Relaxed point defects in AgCuHgSiSe4 (I-4)

Each is one defect in a periodic cell, named by the atoms that it adds and removes. Nearby atoms may have rearranged, and its site needn't be the most stable one. Unless it was free, the lattice is the bulk crystal's, which may come from another functional.

One interstitial F atom (Ag6Cu6FHg6Se24Si6, charge +1), loosely relaxed in r2SCAN:
49
Lattice="2.9323 -8.797 -5.6034 2.9323 8.797 -5.6034 8.797 -2.9323 5.6034" pbc="T T T"
Hg 5.853 2.98 -8.271
Hg 5.58 -2.765 -8.11
Se 4.194 -4.685 -6.884
Se 4.321 1.174 -6.928
Se 7.842 -1.135 -6.818
Cu 5.598 -0.532 -5.895
Cu 5.772 -5.921 -5.618
Ag 2.968 3.081 -5.555
Cu 5.75 5.856 -5.585
Se 7.537 0.647 -5.228
Ag 8.868 -3.113 -5.1
Se 6.868 -4.332 -4.162
Se 12.957 -4.255 -4.192
Se 10.688 -1.512 -4.241
Se 4.629 -7.403 -4.12
Se 4.492 -1.6 -4.098
Se 4.471 4.588 -3.978
F 6.603 2.415 -3.618
Hg 8.978 -5.637 -3.015
Si 6.059 -8.665 -2.876
Hg 8.796 -0.095 -2.947
Si 11.764 -2.877 -2.796
Hg 2.852 0.123 -2.758
Si 11.68 2.909 -2.842
Si 5.775 -2.915 -2.725
Si 5.688 3.272 -2.583
Se 7.588 -7.532 -1.64
Se 10.257 1.705 -1.491
Se 10.406 -10.039 -1.449
Se 10.319 -4.005 -1.408
Se 1.347 -1.761 -1.445
Se 7.206 -1.67 -1.414
Se 4.491 1.796 -1.326
Se 7.24 4.302 -1.273
Se 4.462 -4.126 -1.248
Ag 6.081 -5.937 -0.294
Cu 8.916 -8.776 -0.1
Ag 11.556 -5.807 -0.002
Cu 8.71 -2.867 0.016
Ag 0.076 -0.009 -0.018
Cu 8.869 3 -0.04
Ag 5.869 0.004 0.087
Se 7.673 1.416 1.33
Se 9.982 -7.291 1.435
Se 7.545 -4.515 1.355
Se 4.096 -1.405 1.356
Se 9.998 -1.331 1.353
Hg 5.887 -2.917 2.775
Si 8.798 0.022 2.769

One interstitial F atom (Ag16Cu16FHg16Se64Si16, charge -1), relaxed in r2SCAN:
129
Lattice="0 -11.7294 -11.2068 -11.7294 0 -11.2068 11.7294 0 -11.2068" pbc="T T T"
Si -2.928 -11.718 -30.78
Se -1.544 -10.522 -29.39
Cu -5.854 -11.72 -27.984
Cu 0.004 -5.843 -27.978
Se 1.179 -10.176 -26.639
Se -4.672 -10.144 -26.623
Se -1.177 -7.42 -26.596
Si -5.842 -8.782 -25.174
Si -0.011 -8.83 -25.188
Hg -2.966 -5.92 -25.207
Hg 2.891 -5.865 -25.219
Si 0.004 -2.914 -25.162
Si 5.854 -8.801 -25.148
Se -1.419 -10.057 -23.87
Se -7.233 -9.975 -23.792
Se 4.452 -10 -23.789
Se -4.467 -7.633 -23.769
Se 1.375 -7.642 -23.791
Se -1.404 -4.107 -23.812
Ag 0.123 -5.739 -22.466
Ag -11.669 -11.687 -22.421
Ag 0.003 -11.712 -22.428
Ag 5.85 -11.728 -22.408
Cu -2.812 -8.84 -22.367
Cu 2.925 -8.8 -22.359
Cu 8.816 -8.778 -22.362
Ag -5.771 -11.61 -22.341
Cu -8.708 -8.743 -22.336
Se -1.565 -7.239 -21.094
Se -4.126 -4.35 -21.066
Se 1.745 -10.374 -20.988
Se 7.612 -10.353 -21.003
Se -9.944 -10.328 -20.994
Se 4.121 -7.214 -21.006
Se 1.786 -4.424 -20.955
Se -1.686 -1.306 -20.99
Se -4.105 -10.268 -20.879
Se -7.536 -7.222 -20.927
F -4.364 -7.155 -20.77
Si -3.3 -6.212 -19.889
Hg 5.859 -8.788 -19.673
Si -2.929 -11.709 -19.581
Hg 0.021 -8.775 -19.645
Si -8.782 -5.87 -19.584
Si 2.94 -5.845 -19.569
Si 8.801 -5.85 -19.575
Hg -0.238 -3.152 -19.578
Hg -5.861 -2.957 -19.636
Si 2.89 -0.038 -19.574
Hg -5.931 -8.781 -19.223
Se -1.723 -4.892 -18.331
Se 1.453 -1.257 -18.288
Se -1.488 -10.553 -18.205
Se 4.338 -10.538 -18.204
Se -10.205 -7.037 -18.205
Se 1.558 -7.03 -18.18
Se 7.4 -7.047 -18.21
Se -7.406 -4.673 -18.174
Se 4.341 -4.659 -18.184
Se -4.311 -1.181 -18.188
Se -7.491 -10.624 -18.104
Se -4.302 -7.092 -17.954
Ag -2.881 -3.026 -16.989
Cu -0.091 -5.819 -16.873
Ag 2.886 -2.901 -16.862
Ag -8.817 -8.755 -16.826
Ag 2.941 -8.802 -16.839
Ag 8.805 -8.762 -16.82
Cu 5.891 -5.844 -16.763
Cu -0.002 -0.041 -16.797
Cu 5.89 -0.026 -16.754
Cu 0.029 -11.718 -16.749
Ag -2.826 -8.895 -16.737
Cu -5.901 -5.834 -16.694
Se -1.215 -1.614 -15.459
Se -4.692 -10.163 -15.38
Se 1.207 -10.143 -15.377
Se -7.084 -7.433 -15.351
Se -1.152 -7.413 -15.373
Se 4.691 -7.433 -15.412
Se -10.538 -4.278 -15.39
Se 1.146 -4.304 -15.448
Se 7.076 -4.29 -15.38
Se -4.671 -4.24 -15.391
Se 4.666 -1.585 -15.418
Se -7.05 -1.549 -15.386
Hg 2.889 -5.883 -14.132
Hg -2.945 -5.847 -14.094
Hg -2.959 -0.06 -14.123
Hg 2.934 -0.001 -14.097
Hg -2.932 -11.722 -14.045
Hg 2.955 -11.701 -14.03
Si -0.012 -2.933 -13.994
Si 5.852 -2.934 -13.972
Si 0.018 -8.782 -13.937
Si -5.87 -2.911 -13.945
Se 4.398 -4.104 -12.658
Se -1.385 -9.986 -12.577
Se -4.461 -7.602 -12.595
Se 1.431 -7.607 -12.565
Se -7.263 -4.117 -12.581
Se -1.4 -4.116 -12.603
Se -10.318 -1.729 -12.586
Se -4.5 -1.701 -12.561
Se 1.379 -1.726 -12.628
Se 7.238 -1.716 -12.606
Ag 5.825 -5.762 -11.293
Ag -5.846 -5.857 -11.219
Ag 0.014 -5.851 -11.238
Cu -8.75 -2.889 -11.152
Cu -2.928 -2.902 -11.187
Cu 2.919 -2.899 -11.184
Cu 8.865 -2.82 -11.195
Se -1.725 -7.212 -9.787
Se -4.111 -4.479 -9.798
Se 1.757 -4.489 -9.795
Se -1.735 -1.355 -9.792
Se 4.123 -1.373 -9.777
Se -7.567 -1.31 -9.805
Hg 0.012 -2.922 -8.467
Hg 0.002 -8.817 -8.433
Hg -5.874 -2.92 -8.441
Si 2.936 -0.005 -8.363
Se -1.535 -4.656 -6.991
Se -4.315 -1.187 -6.99
Se 1.541 -1.191 -6.981
Ag -2.924 -2.917 -5.608
Ag 2.944 -2.92 -5.612
Se -1.178 -1.549 -4.183
